InGaBr6 (C2)

InGaBr6 was built from InAt3 (C2/m; itself a constructed crystal) by replacing 50% of the In by Ga in an ordered pattern, then replacing At by Br.

The geometry is from r2SCAN+D3(BJ) (our DFT code, 620 eV cutoff) under symmetry constraints. Values from the hybrid HSE06+D3(BJ) (our DFT code) and rVV10 (our DFT code) follow a separate relaxation.

Computing times, on virtual CPUs of a shared AMD EPYC server
Method | k-points | One run
r2SCAN+D3(BJ) (our DFT code) | 4×4×4 | 83 s on 1 CPU
rVV10 (our DFT code) | 4×4×4 | 60 s on 1 CPU
SCAN (VASP) | 4×4×4 | not given
mTASK (VASP) | 4×4×4 | not given
RS-DDH+SOC (our DFT code) | 2×2×2 | 2.6 min on 2 CPUs
HSE06+D3(BJ) (our DFT code) | 3×3×3 | 97 s on 2 CPUs
One run is the wall time to compute the 8-atom cell from scratch, at fixed geometry with those k-points, plus any analysis of its bands, orbitals and charges, which differs between methods. One run of RS-DDH+SOC (our DFT code) leaves out the run for its permittivity. Semilocal runs correct the energies, forces and stresses of HSE06+D3(BJ) (our DFT code) for a coarse k-mesh, and a single run's time leaves them out.

The formation energy's elemental references include the Br2 molecule. HSE06+D3(BJ) (our DFT code): In tests on layered crystals, this functional made a layer's own lattice about 1% too small, and put the layers about 3% too close. The HSE06+D3(BJ) k-mesh is coarse, which can put its gap about 0.05 eV off.

The crystal is monoclinic, C2 (No. 5), with a = 6.590 Å, b = 11.419 Å, c = 6.642 Å, β = 108.8°. Its sites are Ga 2a (0, 0.1668, 0); In 2a (0, 0.8339, 0); Br 4c (0.226, 0.0079, 0.241), 4c (0.240, 0.3210, 0.239), 4c (0.264, 0.6708, 0.236). In has 6 Br at 2.68 to 2.69 Å; Ga has 6 Br at 2.54 to 2.56 Å.

Property | r2SCAN+D3(BJ) | HSE06+D3(BJ) | rVV10
Band gap (eV) | 2.93 | 3.65 | 1.86
Formation energy (eV/atom) | −1.150 | −1.123 | −1.044
Volume per atom (Å³) | 29.58 | 28.49 | 29.99
Bulk modulus (GPa) | n/a | 19 | 18
Harmonic-mean electron mass (m_e) | n/a | 0.910 | 0.317
Harmonic-mean hole mass (m_e) | 1.53 | 1.41 | 1.49

In r2SCAN+D3(BJ) the gap is indirect; the valence edge is mainly Br p; the conduction edge is mainly Br p and Ga s. mTASK in the program VASP disagrees on the harmonic-mean electron mass, giving 1.556 m_e.

At 0 K, r2SCAN+D3(BJ) finds no imaginary vibration at the zone centre.